Relaxed surfaces of PSc2Se2Li (P-3m1)

Miller indices refer to the conventional cell with roughly a = 3.8 Å, c = 9.5 Å. A slab's termination, or an adsorbate's site, needn't be the most stable one. Unless it was free, the lattice is the bulk crystal's, which may come from another functional.

A (01-12) slab (4 Li, 4 P, 8 Sc and 8 Se atoms), relaxed in r2SCAN+rVV10:
24
Lattice="3.8038 0 0 0 11.5136 0 0 0 23.075" pbc="T T F"
Se 1.902 5.912 7.259
Se 1.902 1.793 7.428
Li 0 4.002 7.516
P 1.902 9.603 7.524
Sc 0 7.716 7.647
Sc 0 11.413 7.685
Li 1.902 5.755 9.951
Sc 1.902 1.883 10.137
Se 0 3.774 10.166
Se 0 7.698 10.249
Sc 1.902 9.603 10.212
P 0 11.5 10.251
P 1.902 1.899 12.824
Se 1.902 5.7 12.826
Sc 0 0.002 12.938
Sc 0 3.796 12.863
Se 1.902 9.625 12.909
Li 0 7.644 13.124
Sc 1.902 1.986 15.39
Sc 1.902 5.683 15.428
Se 0 0.092 15.647
P 0 3.796 15.551
Li 1.902 9.397 15.559
Se 0 7.487 15.816

A (01-12) slab with CO added as an adsorbate (1 C, 8 Li, 1 O, 8 P, 16 Sc and 16 Se atoms), relaxed in r2SCAN+rVV10 with the first 24 atoms held:
50
Lattice="7.6077 0 0 0 11.5136 0 0 0 23.075" pbc="T T F"
Se 1.902 5.912 6.009
Se 5.706 5.912 6.009
Se 1.902 1.793 6.178
Se 5.706 1.793 6.178
Li 0 4.002 6.266
Li 3.804 4.002 6.266
P 1.902 9.603 6.274
P 5.706 9.603 6.274
Sc 0 7.716 6.397
Sc 3.804 7.716 6.397
Sc 0 11.413 6.435
Sc 3.804 11.413 6.435
Li 1.902 5.755 8.701
Li 5.706 5.755 8.701
Sc 1.902 1.883 8.887
Sc 5.706 1.883 8.887
Se 0 3.774 8.916
Se 3.804 3.774 8.916
Se 0 7.698 8.999
Se 3.804 7.698 8.999
Sc 1.902 9.603 8.962
Sc 5.706 9.603 8.962
P 0 11.5 9.001
P 3.804 11.5 9.001
P 1.902 1.895 11.559
P 5.706 1.897 11.576
Sc 0.007 3.786 11.615
Sc 3.797 3.785 11.615
Se 1.902 5.698 11.578
Se 5.706 5.691 11.583
Sc 0.007 0.006 11.689
Sc 3.798 0.006 11.69
Se 1.902 9.624 11.661
Se 5.706 9.628 11.66
Li 3.811 7.645 11.872
Li 7.601 7.645 11.872
Sc 5.706 1.983 14.135
Sc 1.902 1.985 14.172
Sc 1.903 5.692 14.176
Sc 5.706 5.687 14.182
P 3.81 3.801 14.311
P 7.604 3.801 14.311
Li 1.903 9.395 14.305
Li 5.707 9.4 14.308
Se 3.816 0.082 14.403
Se 7.598 0.082 14.403
Se 0.001 7.49 14.571
Se 3.804 7.49 14.57
C 1.919 2.101 16.536
O 1.931 2.184 17.661

A (01-12) slab with CO added as an adsorbate (1 C, 8 Li, 1 O, 8 P, 16 Sc and 16 Se atoms), relaxed in r2SCAN+rVV10 with the first 24 atoms held:
50
Lattice="7.6077 0 0 0 11.5136 0 0 0 23.075" pbc="T T F"
Se 1.902 5.912 6.009
Se 5.706 5.912 6.009
Se 1.902 1.793 6.178
Se 5.706 1.793 6.178
Li 0 4.002 6.266
Li 3.804 4.002 6.266
P 1.902 9.603 6.274
P 5.706 9.603 6.274
Sc 0 7.716 6.397
Sc 3.804 7.716 6.397
Sc 0 11.413 6.435
Sc 3.804 11.413 6.435
Li 1.902 5.755 8.701
Li 5.706 5.755 8.701
Sc 1.902 1.883 8.887
Sc 5.706 1.883 8.887
Se 0 3.774 8.916
Se 3.804 3.774 8.916
Se 0 7.698 8.999
Se 3.804 7.698 8.999
Sc 1.902 9.603 8.962
Sc 5.706 9.603 8.962
P 0 11.5 9.001
P 3.804 11.5 9.001
P 1.901 1.9 11.571
P 5.705 1.9 11.57
Sc 3.804 3.797 11.611
Sc 7.607 3.797 11.611
Se 1.901 5.704 11.573
Se 5.705 5.702 11.573
Sc 0 0.003 11.688
Sc 3.803 0.003 11.688
Se 1.901 9.628 11.666
Se 5.705 9.626 11.66
Li 0.005 7.649 11.879
Li 3.798 7.649 11.879
Sc 1.901 1.99 14.135
Sc 5.705 1.997 14.135
Sc 1.901 5.688 14.172
Sc 5.705 5.676 14.173
P 0.002 3.8 14.298
P 3.8 3.8 14.298
Li 5.705 9.396 14.299
Se 3.811 0.107 14.398
Se 7.599 0.106 14.399
Li 1.903 9.419 14.392
Se 3.811 7.478 14.571
Se 7.599 7.479 14.572
C 1.897 9.562 16.574
O 1.889 9.587 17.7

A (01-12) slab with CO added as an adsorbate (1 C, 8 Li, 1 O, 8 P, 16 Sc and 16 Se atoms), relaxed in r2SCAN+rVV10 with the first 24 atoms held:
50
Lattice="7.6077 0 0 0 11.5136 0 0 0 23.075" pbc="T T F"
Se 1.902 5.912 6.009
Se 5.706 5.912 6.009
Se 1.902 1.793 6.178
Se 5.706 1.793 6.178
Li 0 4.002 6.266
Li 3.804 4.002 6.266
P 1.902 9.603 6.274
P 5.706 9.603 6.274
Sc 0 7.716 6.397
Sc 3.804 7.716 6.397
Sc 0 11.413 6.435
Sc 3.804 11.413 6.435
Li 1.902 5.755 8.701
Li 5.706 5.755 8.701
Sc 1.902 1.883 8.887
Sc 5.706 1.883 8.887
Se 0 3.774 8.916
Se 3.804 3.774 8.916
Se 0 7.698 8.999
Se 3.804 7.698 8.999
Sc 1.902 9.603 8.962
Sc 5.706 9.603 8.962
P 0 11.5 9.001
P 3.804 11.5 9.001
P 1.901 1.896 11.585
P 5.705 1.897 11.57
Sc 0.004 3.788 11.614
Sc 3.798 3.788 11.614
Se 1.901 5.698 11.573
Se 5.705 5.696 11.571
Sc 0.004 0.004 11.688
Sc 3.799 0.004 11.688
Se 1.901 9.623 11.659
Se 5.705 9.625 11.655
Li 3.808 7.643 11.867
Li 7.602 7.643 11.868
Sc 5.705 1.983 14.128
Sc 1.901 1.985 14.19
Sc 1.901 5.685 14.17
Sc 5.705 5.682 14.169
P 3.807 3.798 14.3
P 7.602 3.798 14.3
Li 1.901 9.39 14.296
Li 5.705 9.396 14.296
Se 3.814 0.081 14.393
Se 7.595 0.081 14.393
Se 3.803 7.485 14.566
Se 7.607 7.485 14.566
O 1.899 1.933 16.682
C 1.899 1.893 17.811

A (01-12) slab with CO added as an adsorbate (1 C, 8 Li, 1 O, 8 P, 16 Sc and 16 Se atoms), relaxed in r2SCAN+rVV10 with the first 24 atoms held:
50
Lattice="7.6077 0 0 0 11.5136 0 0 0 23.075" pbc="T T F"
Se 1.902 5.912 6.009
Se 5.706 5.912 6.009
Se 1.902 1.793 6.178
Se 5.706 1.793 6.178
Li 0 4.002 6.266
Li 3.804 4.002 6.266
P 1.902 9.603 6.274
P 5.706 9.603 6.274
Sc 0 7.716 6.397
Sc 3.804 7.716 6.397
Sc 0 11.413 6.435
Sc 3.804 11.413 6.435
Li 1.902 5.755 8.701
Li 5.706 5.755 8.701
Sc 1.902 1.883 8.887
Sc 5.706 1.883 8.887
Se 0 3.774 8.916
Se 3.804 3.774 8.916
Se 0 7.698 8.999
Se 3.804 7.698 8.999
Sc 1.902 9.603 8.962
Sc 5.706 9.603 8.962
P 0 11.5 9.001
P 3.804 11.5 9.001
P 1.902 1.898 11.571
P 5.706 1.898 11.57
Sc -0.001 3.794 11.61
Sc 3.804 3.794 11.61
Se 1.902 5.7 11.572
Se 5.706 5.699 11.571
Sc 0.002 0 11.688
Sc 3.802 0 11.688
Se 1.902 9.626 11.67
Se 5.706 9.624 11.658
Li 0.006 7.648 11.876
Li 3.798 7.648 11.876
Sc 1.902 1.986 14.135
Sc 5.706 1.989 14.134
Sc 1.902 5.681 14.171
Sc 5.706 5.676 14.171
P 0.002 3.795 14.298
P 3.802 3.795 14.298
Li 5.706 9.39 14.294
Se 3.81 0.099 14.398
Se 7.602 0.099 14.398
Li 1.902 9.415 14.432
Se 3.809 7.478 14.565
Se 7.602 7.478 14.565
O 1.902 9.622 16.667
C 1.906 9.652 17.794
